Relaxed structures from a DFT study of Fe on Zn's site at the inversion domain boundary of the type IDB* on (10-10) in ZnO (P63mc)

They can include metastable forms and reference structures, such as a clean host or a free molecule. Learned potentials proposed many of the starting structures, and made any amorphous part.

A guest at one site (FeO144Zn143, charge +1, net moment 5 μB), relaxed in r2SCAN:
288
Lattice="9.7068 0 0 0 10.4233 0 0 0 33.7427" pbc="T T T"
O 0 3.201 0.886
O 3.231 3.203 0.89
O 6.475 3.203 0.89
Zn 0 5.183 0.857
Zn 3.24 5.184 0.86
Zn 6.466 5.185 0.86
O 0 8.405 0.88
O 3.232 8.41 0.881
O 6.474 8.41 0.881
Zn 0 10.379 0.861
Zn 3.237 10.385 0.866
Zn 6.469 10.385 0.866
O 1.612 0.591 1.823
O 4.853 0.587 1.818
O 8.093 0.591 1.823
Zn 1.619 2.557 1.767
Zn 4.853 2.56 1.789
Zn 8.087 2.557 1.767
O 1.617 5.791 1.817
O 4.853 5.804 1.812
O 8.089 5.791 1.817
Zn 1.617 7.774 1.794
Zn 4.853 7.783 1.797
Zn 8.088 7.775 1.794
O 1.561 3.168 3.707
O 4.853 3.198 3.669
O 8.145 3.168 3.707
Zn 1.625 5.199 3.672
Zn 4.853 5.184 3.67
Zn 8.082 5.199 3.672
O 1.61 8.402 3.68
O 4.853 8.403 3.678
O 8.096 8.402 3.68
Zn 1.639 10.363 3.667
Zn 4.853 10.378 3.677
Zn 8.067 10.363 3.666
O 3.229 0.593 4.61
O 6.477 0.593 4.61
O 0 0.663 4.61
Fe 0 2.562 4.6
Zn 3.26 2.557 4.607
Zn 6.447 2.557 4.607
O 0 5.776 4.614
O 3.232 5.792 4.609
O 6.474 5.792 4.609
Zn 0 7.758 4.603
Zn 3.239 7.773 4.604
Zn 6.468 7.773 4.604
O -0.001 3.182 6.399
O 3.232 3.216 6.454
O 6.474 3.216 6.454
Zn -0.001 5.214 6.508
Zn 3.241 5.201 6.502
Zn 6.465 5.201 6.501
O 0 8.418 6.461
O 3.232 8.419 6.466
O 6.474 8.419 6.466
Zn 0 10.382 6.528
Zn 3.239 10.397 6.5
Zn 6.468 10.397 6.5
O 1.614 0.598 7.388
O 4.853 0.595 7.392
O 8.091 0.599 7.388
Zn 1.641 2.618 7.399
Zn 4.853 2.623 7.389
Zn 8.065 2.618 7.399
O 1.614 5.783 7.404
O 4.853 5.802 7.402
O 8.091 5.783 7.404
Zn 1.621 7.822 7.394
Zn 4.853 7.834 7.394
Zn 8.085 7.822 7.394
O 1.612 2.673 9.338
O 4.853 2.669 9.341
O 8.094 2.673 9.338
O 1.617 7.877 9.345
O 4.853 7.881 9.348
O 8.09 7.878 9.345
Zn 1.618 0.64 9.381
Zn 4.854 0.64 9.377
Zn 8.09 0.64 9.38
Zn 1.618 5.853 9.391
Zn 4.853 5.855 9.386
Zn 8.088 5.853 9.391
O 0 0.037 10.271
O 3.234 0.039 10.271
O 6.473 0.039 10.271
Zn 0 3.272 10.282
Zn 3.237 3.269 10.274
Zn 6.47 3.269 10.274
O 0 5.249 10.281
O 3.236 5.247 10.278
O 6.47 5.247 10.279
Zn 0 8.479 10.276
Zn 3.235 8.481 10.275
Zn 6.472 8.481 10.275
O 0 2.642 12.137
O 3.234 2.643 12.133
O 6.472 2.643 12.133
O 0 7.857 12.137
O 3.235 7.856 12.137
O 6.471 7.856 12.137
Zn 0 0.666 12.162
Zn 3.235 0.668 12.161
Zn 6.471 0.668 12.161
Zn -0.001 5.883 12.169
Zn 3.236 5.881 12.165
Zn 6.47 5.881 12.165
O 1.618 0.034 13.072
O 4.853 0.034 13.071
O 8.088 0.034 13.072
Zn 1.618 3.267 13.084
Zn 4.853 3.266 13.081
Zn 8.088 3.267 13.084
O 1.618 5.245 13.075
O 4.853 5.245 13.074
O 8.088 5.245 13.075
Zn 1.618 8.479 13.084
Zn 4.853 8.478 13.083
Zn 8.088 8.479 13.084
O 1.617 2.636 14.94
O 4.853 2.636 14.938
O 8.088 2.636 14.94
O 1.617 7.848 14.941
O 4.853 7.848 14.94
O 8.089 7.848 14.941
Zn 1.617 0.658 14.954
Zn 4.853 0.658 14.953
Zn 8.088 0.658 14.954
Zn 1.618 5.87 14.956
Zn 4.853 5.87 14.955
Zn 8.088 5.87 14.956
O 0 0.029 15.875
O 3.235 0.029 15.875
O 6.47 0.029 15.875
Zn -0.001 3.262 15.884
Zn 3.236 3.262 15.883
Zn 6.47 3.262 15.883
O 0 5.241 15.876
O 3.235 5.24 15.876
O 6.47 5.24 15.876
Zn 0 8.474 15.884
Zn 3.235 8.474 15.884
Zn 6.47 8.474 15.884
O -0.001 2.635 17.745
O 3.235 2.635 17.744
O 6.47 2.635 17.744
O -0.001 7.847 17.745
O 3.235 7.847 17.745
O 6.471 7.847 17.745
Zn -0.001 0.656 17.751
Zn 3.235 0.656 17.751
Zn 6.471 0.656 17.751
Zn -0.001 5.868 17.752
Zn 3.235 5.868 17.752
Zn 6.47 5.868 17.752
O 1.617 0.03 18.678
O 4.853 0.03 18.679
O 8.088 0.03 18.679
Zn 1.617 3.263 18.682
Zn 4.853 3.264 18.682
Zn 8.088 3.263 18.682
O 1.617 5.241 18.679
O 4.853 5.241 18.679
O 8.088 5.241 18.679
Zn 1.617 8.475 18.682
Zn 4.853 8.475 18.682
Zn 8.088 8.475 18.682
O 1.617 2.639 20.548
O 4.853 2.639 20.548
O 8.088 2.639 20.548
O 1.617 7.851 20.549
O 4.853 7.851 20.549
O 8.088 7.851 20.549
Zn 1.617 0.66 20.55
Zn 4.853 0.66 20.55
Zn 8.088 0.66 20.55
Zn 1.617 5.872 20.55
Zn 4.853 5.872 20.551
Zn 8.088 5.872 20.551
O -0.001 0.037 21.481
O 3.235 0.037 21.481
O 6.471 0.037 21.481
Zn -0.001 3.273 21.474
Zn 3.235 3.273 21.474
Zn 6.471 3.273 21.474
O -0.001 5.248 21.481
O 3.235 5.248 21.481
O 6.471 5.248 21.481
Zn -0.001 8.485 21.474
Zn 3.235 8.485 21.474
Zn 6.471 8.485 21.474
O -0.001 2.643 23.348
O 3.235 2.643 23.348
O 6.47 2.643 23.348
O -0.001 7.855 23.348
O 3.235 7.855 23.348
O 6.47 7.855 23.348
Zn -0.001 0.663 23.356
Zn 3.235 0.663 23.355
Zn 6.47 0.663 23.355
Zn -0.001 5.875 23.355
Zn 3.235 5.875 23.355
Zn 6.471 5.875 23.355
O 1.617 0.063 24.271
O 4.853 0.063 24.271
O 8.088 0.063 24.271
Zn 1.617 3.246 24.255
Zn 4.853 3.246 24.255
Zn 8.088 3.246 24.255
O 1.617 5.274 24.27
O 4.853 5.274 24.27
O 8.088 5.274 24.27
Zn 1.617 8.458 24.255
Zn 4.853 8.458 24.255
Zn 8.088 8.458 24.255
Zn 1.617 0.031 26.234
Zn 4.853 0.031 26.234
Zn 8.088 0.031 26.234
O 1.617 3.213 26.23
O 4.853 3.213 26.23
O 8.088 3.213 26.23
Zn 1.617 5.243 26.232
Zn 4.853 5.243 26.232
Zn 8.088 5.243 26.232
O 1.617 8.425 26.23
O 4.853 8.425 26.23
O 8.088 8.425 26.23
Zn -0.001 2.609 27.131
Zn 3.235 2.609 27.132
Zn 6.47 2.609 27.132
Zn -0.001 7.821 27.13
Zn 3.235 7.821 27.131
Zn 6.47 7.821 27.131
O -0.001 0.628 27.155
O 3.235 0.629 27.156
O 6.47 0.629 27.156
O -0.001 5.84 27.153
O 3.235 5.84 27.153
O 6.47 5.84 27.153
O -0.001 3.224 29.022
O 3.236 3.225 29.023
O 6.47 3.225 29.023
Zn -0.001 5.199 29.011
Zn 3.235 5.199 29.011
Zn 6.47 5.199 29.011
O -0.001 8.436 29.02
O 3.235 8.437 29.021
O 6.47 8.437 29.021
Zn -0.001 10.411 29.014
Zn 3.236 10.411 29.015
Zn 6.47 10.411 29.015
Zn 1.617 2.595 29.936
Zn 4.853 2.595 29.939
Zn 8.088 2.595 29.936
Zn 1.617 7.807 29.935
Zn 4.853 7.808 29.936
Zn 8.088 7.807 29.935
O 1.617 0.617 29.956
O 4.853 0.617 29.958
O 8.088 0.617 29.955
O 1.617 5.828 29.951
O 4.853 5.829 29.952
O 8.088 5.828 29.951
O 1.618 3.214 31.825
O 4.853 3.215 31.828
O 8.088 3.214 31.825
Zn 1.618 5.193 31.802
Zn 4.853 5.194 31.804
Zn 8.088 5.193 31.802
O 1.617 8.426 31.821
O 4.853 8.427 31.823
O 8.088 8.426 31.821
Zn 1.618 10.403 31.807
Zn 4.853 10.404 31.81
Zn 8.088 10.403 31.807
Zn 0 2.581 32.731
Zn 3.235 2.582 32.736
Zn 6.471 2.582 32.736
Zn 0 7.793 32.732
Zn 3.235 7.794 32.735
Zn 6.471 7.794 32.735
O 0 0.604 32.761
O 3.234 0.605 32.762
O 6.472 0.606 32.762
O 0 5.814 32.753
O 3.234 5.815 32.754
O 6.471 5.815 32.754

A guest at one site (FeO144Zn143, charge +1, net moment 5 μB), relaxed in r2SCAN:
288
Lattice="9.7068 0 0 0 10.4233 0 0 0 33.7427" pbc="T T T"
O 0.004 3.184 0.877
O 3.233 3.184 0.877
O 6.472 3.197 0.876
Zn 3.24 5.169 0.865
Zn 6.472 5.176 0.865
Zn 9.704 5.169 0.865
O 0.005 8.409 0.887
O 3.232 8.409 0.887
O 6.472 8.412 0.882
Zn 3.26 10.377 0.855
Zn 6.472 10.388 0.867
Zn 9.683 10.377 0.855
O 4.849 0.589 1.821
O 8.094 0.59 1.821
Zn 1.619 2.588 1.79
Zn 4.859 2.571 1.796
Zn 8.084 2.571 1.796
O 1.619 5.793 1.821
O 4.852 5.794 1.814
O 8.092 5.794 1.814
Zn 1.619 7.753 1.776
Zn 4.859 7.768 1.798
Zn 8.085 7.768 1.798
O 1.618 0.56 1.881
O 1.618 3.168 3.673
O 4.85 3.183 3.676
O 8.093 3.183 3.676
Zn 1.618 5.155 3.68
Zn 4.857 5.169 3.678
Zn 8.086 5.169 3.678
O 4.848 8.41 3.674
O 8.096 8.41 3.675
O 1.618 8.478 3.675
Fe 1.618 10.381 3.681
Zn 4.878 10.378 3.672
Zn 8.065 10.378 3.672
O 0.057 0.564 4.576
O 3.179 0.564 4.576
O 6.472 0.594 4.614
Zn 3.244 2.589 4.611
Zn 6.472 2.575 4.612
Zn 9.699 2.589 4.611
O 0.007 5.799 4.605
O 3.229 5.799 4.605
O 6.472 5.8 4.606
Zn 3.258 7.756 4.615
Zn 6.472 7.771 4.604
Zn 9.686 7.756 4.615
O 0 3.206 6.463
O 3.236 3.206 6.463
O 6.471 3.219 6.467
Zn 0 5.192 6.503
Zn 3.236 5.192 6.503
Zn 6.471 5.201 6.5
O 0.005 8.427 6.457
O 3.231 8.427 6.457
O 6.471 8.425 6.461
Zn -0.001 10.397 6.532
Zn 3.237 10.397 6.532
Zn 6.471 10.401 6.507
O 1.618 0.599 7.39
O 4.85 0.599 7.386
O 8.092 0.599 7.386
Zn 1.618 2.633 7.402
Zn 4.858 2.634 7.399
Zn 8.084 2.634 7.399
O 1.618 5.796 7.398
O 4.851 5.803 7.395
O 8.092 5.803 7.395
Zn 1.618 7.822 7.396
Zn 4.855 7.83 7.391
Zn 8.087 7.83 7.391
O 4.853 2.668 9.349
O 8.089 2.668 9.349
O 1.618 7.879 9.346
O 4.852 7.883 9.344
O 8.09 7.882 9.344
Zn 1.618 0.647 9.385
Zn 4.853 0.644 9.38
Zn 8.089 0.644 9.38
O 1.617 2.67 9.35
Zn 1.618 5.851 9.384
Zn 4.853 5.855 9.381
Zn 8.089 5.854 9.381
O 0 0.038 10.271
O 3.236 0.038 10.271
O 6.471 0.038 10.269
Zn 3.237 3.271 10.279
Zn 6.471 3.272 10.278
Zn 9.705 3.271 10.279
O 3.236 5.25 10.277
O 9.706 5.25 10.277
O 6.471 5.251 10.275
Zn 0 8.48 10.275
Zn 3.235 8.48 10.275
Zn 6.471 8.481 10.272
O 0 2.643 12.139
O 3.235 2.643 12.139
O 6.471 2.644 12.138
O 0 7.857 12.137
O 3.235 7.857 12.137
O 6.471 7.857 12.135
Zn -0.001 0.669 12.16
Zn 3.236 0.669 12.16
Zn 6.471 0.669 12.158
Zn -0.001 5.882 12.163
Zn 3.236 5.882 12.163
Zn 6.471 5.882 12.162
O 1.617 0.035 13.071
O 4.854 0.035 13.071
O 8.088 0.035 13.071
Zn 1.617 3.268 13.084
Zn 4.853 3.268 13.083
Zn 8.088 3.268 13.084
O 1.617 5.247 13.074
O 4.854 5.247 13.073
O 8.088 5.247 13.074
Zn 1.617 8.48 13.083
Zn 4.854 8.479 13.082
Zn 8.088 8.479 13.082
O 1.617 2.638 14.942
O 4.853 2.637 14.941
O 8.089 2.638 14.941
O 1.617 7.849 14.941
O 4.853 7.85 14.94
O 8.089 7.85 14.94
Zn 1.617 0.66 14.952
Zn 4.853 0.66 14.952
Zn 8.088 0.66 14.952
Zn 1.617 5.872 14.954
Zn 4.853 5.872 14.953
Zn 8.089 5.872 14.954
O -0.001 0.031 15.875
O 3.235 0.031 15.875
O 6.471 0.031 15.875
Zn 0 3.264 15.883
Zn 3.235 3.264 15.883
Zn 6.471 3.264 15.883
O 0 5.242 15.876
O 3.235 5.242 15.876
O 6.471 5.242 15.876
Zn -0.001 8.476 15.883
Zn 3.235 8.476 15.883
Zn 6.471 8.476 15.883
Zn 0 0.658 17.749
Zn 3.235 0.658 17.749
Zn 6.471 0.658 17.749
O 0 2.637 17.745
O 3.235 2.637 17.745
O 6.471 2.637 17.745
O 0 7.849 17.745
O 3.235 7.849 17.745
O 6.471 7.849 17.745
Zn 0 5.87 17.75
Zn 3.235 5.87 17.75
Zn 6.471 5.87 17.75
O 1.618 0.032 18.679
O 4.853 0.032 18.679
O 8.089 0.032 18.679
Zn 1.618 3.266 18.68
Zn 4.853 3.266 18.68
Zn 8.089 3.266 18.681
O 1.618 5.244 18.679
O 4.853 5.244 18.679
O 8.089 5.244 18.679
Zn 1.618 8.477 18.681
Zn 4.853 8.477 18.681
Zn 8.089 8.478 18.681
Zn 1.618 0.662 20.549
Zn 4.853 0.663 20.549
Zn 8.089 0.663 20.549
O 1.618 2.641 20.548
O 4.853 2.641 20.548
O 8.089 2.641 20.548
Zn 1.618 5.874 20.549
Zn 4.853 5.874 20.549
Zn 8.089 5.874 20.549
O 1.618 7.853 20.549
O 4.853 7.853 20.549
O 8.089 7.853 20.549
O 0 0.039 21.481
O 3.236 0.039 21.481
O 6.471 0.039 21.482
Zn 0 3.276 21.472
Zn 3.236 3.276 21.472
Zn 6.471 3.276 21.472
O 0 5.251 21.481
O 3.236 5.251 21.481
O 6.471 5.251 21.482
Zn 0 8.488 21.473
Zn 3.236 8.487 21.473
Zn 6.471 8.488 21.473
O 0 2.646 23.348
O 3.236 2.646 23.348
O 6.471 2.646 23.348
O 0 7.858 23.348
O 3.236 7.858 23.348
O 6.471 7.858 23.349
Zn 0 0.665 23.354
Zn 3.236 0.665 23.354
Zn 6.471 0.665 23.354
Zn 0 5.877 23.354
Zn 3.236 5.877 23.354
Zn 6.471 5.878 23.354
O 1.618 0.065 24.271
O 4.854 0.065 24.272
O 8.089 0.065 24.272
Zn 1.618 3.249 24.252
Zn 4.854 3.249 24.252
Zn 8.089 3.249 24.252
O 1.618 5.277 24.271
O 4.854 5.277 24.271
O 8.089 5.277 24.271
Zn 1.618 8.46 24.254
Zn 4.854 8.46 24.254
Zn 8.089 8.46 24.254
Zn 1.618 0.031 26.232
Zn 4.855 0.032 26.233
Zn 8.089 0.032 26.233
O 1.618 3.214 26.228
O 4.854 3.214 26.228
O 8.089 3.214 26.228
Zn 1.618 5.243 26.232
Zn 4.854 5.244 26.232
Zn 8.089 5.243 26.232
O 1.618 8.425 26.23
O 4.854 8.426 26.231
O 8.089 8.426 26.231
Zn 0 2.609 27.126
Zn 3.236 2.609 27.126
Zn 6.472 2.609 27.127
Zn 0 7.82 27.129
Zn 3.236 7.82 27.13
Zn 6.472 7.821 27.131
O 0 0.628 27.155
O 3.236 0.628 27.155
O 6.472 0.628 27.158
O 0.001 5.84 27.154
O 3.236 5.84 27.154
O 6.472 5.84 27.155
O 0 3.222 29.018
O 3.237 3.222 29.018
O 6.472 3.223 29.019
Zn 0 5.197 29.011
Zn 3.237 5.197 29.011
Zn 6.472 5.198 29.013
O 0.001 8.434 29.022
O 3.236 8.434 29.022
O 6.472 8.435 29.024
Zn 0 10.408 29.011
Zn 3.237 10.408 29.011
Zn 6.472 10.409 29.015
Zn 1.619 2.592 29.93
Zn 4.854 2.593 29.932
Zn 8.09 2.593 29.932
Zn 1.619 7.802 29.935
Zn 4.854 7.804 29.937
Zn 8.09 7.804 29.937
O 1.618 0.613 29.955
O 4.853 0.614 29.958
O 8.091 0.614 29.958
O 1.619 5.824 29.954
O 4.854 5.826 29.955
O 8.09 5.826 29.955
O 1.619 3.209 31.818
O 4.854 3.21 31.82
O 8.09 3.21 31.82
Zn 1.619 5.187 31.804
Zn 4.855 5.188 31.806
Zn 8.089 5.188 31.806
O 1.619 8.419 31.826
O 4.852 8.424 31.827
O 8.092 8.424 31.826
Zn 1.619 10.394 31.801
Zn 4.854 10.401 31.808
Zn 8.09 10.401 31.808
Zn 0.001 2.58 32.727
Zn 3.237 2.58 32.727
Zn 6.472 2.579 32.733
Zn 0 7.784 32.736
Zn 3.237 7.784 32.736
Zn 6.472 7.79 32.738
O 0.008 0.599 32.766
O 3.229 0.599 32.766
O 6.472 0.6 32.76
O 0.002 5.808 32.759
O 3.235 5.808 32.759
O 6.472 5.813 32.756

A guest at one site (FeO144Zn143, charge +1, net moment 5 μB), relaxed in r2SCAN:
288
Lattice="9.7068 0 0 0 10.4233 0 0 0 33.7427" pbc="T T T"
O 0.001 3.158 0.872
O 3.233 3.173 0.874
O 6.475 3.173 0.874
Zn 0.001 5.144 0.876
Zn 3.239 5.158 0.874
Zn 6.468 5.158 0.874
O 3.23 8.399 0.874
O 6.478 8.399 0.874
O 0 8.468 0.873
Fe 0 10.37 0.877
Zn 3.261 10.367 0.868
Zn 6.447 10.367 0.868
O 1.561 0.552 1.774
O 4.854 0.582 1.813
O 8.146 0.552 1.774
Zn 1.626 2.582 1.815
Zn 4.854 2.567 1.817
Zn 8.082 2.582 1.815
O 1.612 5.787 1.803
O 4.854 5.787 1.805
O 8.096 5.787 1.803
Zn 1.64 7.747 1.82
Zn 8.067 7.747 1.82
Zn 4.854 7.762 1.809
O 1.618 3.184 3.667
O 4.854 3.197 3.672
O 8.09 3.184 3.667
Zn 1.619 5.168 3.692
Zn 4.854 5.176 3.69
Zn 8.089 5.168 3.692
O 1.613 8.407 3.661
O 4.854 8.403 3.666
O 8.094 8.407 3.661
Zn 1.619 10.374 3.717
Zn 4.854 10.377 3.695
Zn 8.088 10.374 3.717
O 0 0.596 4.597
O 3.232 0.597 4.593
O 6.475 0.597 4.593
Zn 0.001 2.574 4.621
Zn 3.241 2.576 4.618
Zn 6.467 2.576 4.618
O 0 5.8 4.603
O 3.233 5.805 4.602
O 6.475 5.805 4.602
Zn 0 7.771 4.616
Zn 3.238 7.777 4.612
Zn 6.47 7.777 4.612
O 0 3.223 6.467
O 3.235 3.224 6.466
O 6.472 3.224 6.466
Zn 0 5.205 6.506
Zn 3.236 5.206 6.502
Zn 6.472 5.206 6.502
O 0 8.436 6.46
O 3.235 8.437 6.459
O 6.473 8.437 6.459
Zn 0 10.415 6.507
Zn 3.236 10.417 6.502
Zn 6.472 10.417 6.501
O 1.619 0.603 7.391
O 4.854 0.605 7.388
O 8.089 0.603 7.391
Zn 1.619 2.635 7.398
Zn 4.854 2.637 7.396
Zn 8.089 2.635 7.398
O 1.618 5.815 7.395
O 4.854 5.816 7.393
O 8.089 5.815 7.395
Zn 1.619 7.844 7.394
Zn 4.854 7.845 7.391
Zn 8.089 7.844 7.393
O 4.854 2.674 9.35
O 1.618 7.887 9.348
O 4.854 7.888 9.345
O 8.089 7.887 9.348
Zn 1.618 0.647 9.377
Zn 4.854 0.647 9.374
Zn 8.089 0.647 9.377
O 1.618 2.674 9.351
O 8.089 2.673 9.351
Zn 1.618 5.86 9.378
Zn 4.854 5.86 9.376
Zn 8.089 5.86 9.378
O 0 0.044 10.274
O 3.237 0.044 10.273
O 6.471 0.044 10.273
Zn 0 3.276 10.275
Zn 3.236 3.276 10.274
Zn 6.471 3.276 10.274
O 0 5.255 10.275
O 3.237 5.256 10.274
O 6.471 5.256 10.274
Zn 0 8.487 10.273
Zn 3.236 8.487 10.273
Zn 6.471 8.487 10.272
O 0 2.65 12.14
O 3.236 2.65 12.14
O 6.471 2.65 12.14
O 0 7.862 12.139
O 3.236 7.862 12.138
O 6.471 7.862 12.138
Zn 0 0.675 12.157
Zn 3.236 0.675 12.156
Zn 6.471 0.675 12.156
Zn 0 5.887 12.158
Zn 3.236 5.887 12.157
Zn 6.471 5.887 12.157
O 1.618 0.041 13.073
O 4.854 0.041 13.073
O 8.089 0.041 13.073
Zn 1.618 3.273 13.08
Zn 4.854 3.273 13.08
Zn 8.089 3.273 13.08
O 1.618 5.252 13.073
O 4.854 5.252 13.074
O 8.089 5.252 13.073
Zn 1.618 8.485 13.079
Zn 4.854 8.485 13.079
Zn 8.089 8.485 13.079
Zn 1.618 0.665 14.948
Zn 4.854 0.665 14.949
Zn 8.089 0.665 14.948
O 1.618 2.643 14.942
O 4.854 2.643 14.942
O 8.089 2.643 14.942
Zn 1.618 5.877 14.949
Zn 4.854 5.877 14.949
Zn 8.089 5.877 14.949
O 1.618 7.855 14.942
O 4.854 7.855 14.942
O 8.089 7.855 14.942
O 0 0.036 15.876
O 3.236 0.036 15.876
O 6.471 0.036 15.876
Zn 0 3.27 15.879
Zn 3.236 3.27 15.879
Zn 6.471 3.27 15.879
O 0 5.248 15.876
O 3.236 5.248 15.877
O 6.471 5.248 15.877
Zn 0 8.481 15.879
Zn 3.236 8.481 15.879
Zn 6.471 8.481 15.879
Zn 0 0.664 17.746
Zn 3.236 0.664 17.746
Zn 6.471 0.664 17.746
O 0 2.642 17.746
O 3.236 2.642 17.746
O 6.471 2.642 17.746
Zn 0 5.876 17.746
Zn 3.236 5.876 17.746
Zn 6.471 5.876 17.746
O 0 7.854 17.746
O 3.236 7.854 17.746
O 6.471 7.854 17.746
O 1.618 0.038 18.68
O 4.854 0.038 18.68
O 8.089 0.038 18.68
Zn 1.618 3.271 18.676
Zn 4.854 3.271 18.676
Zn 8.089 3.271 18.676
O 1.618 5.249 18.68
O 4.854 5.249 18.68
O 8.089 5.249 18.68
Zn 1.618 8.483 18.677
Zn 4.854 8.483 18.677
Zn 8.089 8.483 18.677
Zn 1.618 0.668 20.546
Zn 4.854 0.668 20.546
Zn 8.089 0.668 20.546
O 1.618 2.647 20.549
O 4.854 2.647 20.549
O 8.089 2.647 20.549
Zn 1.618 5.88 20.545
Zn 4.854 5.88 20.545
Zn 8.089 5.88 20.545
O 1.618 7.859 20.55
O 4.854 7.859 20.549
O 8.089 7.859 20.55
O 0 0.044 21.483
O 3.236 0.044 21.484
O 6.471 0.044 21.484
Zn 0 3.281 21.468
Zn 3.236 3.281 21.468
Zn 6.471 3.281 21.468
O 0 5.256 21.483
O 3.236 5.256 21.483
O 6.471 5.256 21.483
Zn 0 8.493 21.469
Zn 3.236 8.493 21.469
Zn 6.471 8.493 21.469
O 0 2.65 23.347
O 3.236 2.65 23.347
O 6.471 2.65 23.347
O 0 7.862 23.349
O 3.236 7.862 23.35
O 6.471 7.862 23.35
Zn 0 0.67 23.352
Zn 3.236 0.67 23.352
Zn 6.471 0.67 23.352
Zn 0 5.882 23.351
Zn 3.236 5.882 23.351
Zn 6.471 5.882 23.351
Zn 1.618 3.254 24.246
Zn 4.854 3.254 24.248
Zn 8.089 3.254 24.246
O 1.618 0.069 24.274
O 4.854 0.07 24.277
O 8.089 0.069 24.274
O 1.618 5.282 24.272
O 4.854 5.282 24.273
O 8.089 5.282 24.272
Zn 1.618 8.465 24.25
Zn 4.854 8.465 24.252
Zn 8.089 8.465 24.25
Zn 1.619 0.03 26.23
Zn 4.854 0.031 26.234
Zn 8.089 0.03 26.23
O 1.618 3.212 26.227
O 4.854 3.213 26.228
O 8.089 3.212 26.227
Zn 1.619 5.242 26.229
Zn 4.854 5.243 26.23
Zn 8.089 5.242 26.229
O 1.618 8.424 26.231
O 4.854 8.425 26.233
O 8.089 8.424 26.231
Zn 0 2.605 27.119
Zn 3.236 2.605 27.121
Zn 6.471 2.605 27.121
Zn 0 7.815 27.124
Zn 3.236 7.817 27.126
Zn 6.472 7.817 27.126
O 0 0.623 27.159
O 3.234 0.624 27.162
O 6.473 0.624 27.162
O 0 5.835 27.157
O 3.235 5.836 27.158
O 6.472 5.836 27.158
O 0 3.21 29.017
O 3.236 3.21 29.019
O 6.472 3.21 29.019
Zn 0 5.185 29.008
Zn 3.237 5.186 29.01
Zn 6.471 5.186 29.01
O 0 8.419 29.025
O 3.234 8.425 29.025
O 6.473 8.425 29.025
Zn 0 10.391 29.005
Zn 3.236 10.398 29.012
Zn 6.472 10.398 29.012
Zn 1.618 2.58 29.923
Zn 4.854 2.579 29.929
Zn 8.089 2.58 29.923
Zn 1.619 7.783 29.932
Zn 4.854 7.79 29.934
Zn 8.088 7.783 29.931
O 1.611 0.598 29.965
O 4.854 0.599 29.959
O 8.096 0.598 29.965
O 1.617 5.807 29.958
O 4.854 5.812 29.955
O 8.09 5.807 29.958
O 1.615 3.179 31.818
O 4.854 3.192 31.817
O 8.093 3.18 31.818
Zn 1.622 5.163 31.806
Zn 4.854 5.171 31.805
Zn 8.086 5.163 31.806
O 1.614 8.404 31.828
O 4.854 8.407 31.824
O 8.093 8.404 31.828
Zn 1.642 10.371 31.796
Zn 4.854 10.383 31.808
Zn 8.065 10.371 31.796
Zn 0 2.583 32.731
Zn 3.241 2.565 32.737
Zn 6.466 2.565 32.737
Zn 0 7.747 32.717
Zn 3.241 7.762 32.739
Zn 6.467 7.762 32.739
O 0 0.553 32.822
O 3.231 0.583 32.761
O 6.476 0.583 32.762
O 0 5.787 32.761
O 3.234 5.788 32.755
O 6.474 5.788 32.755
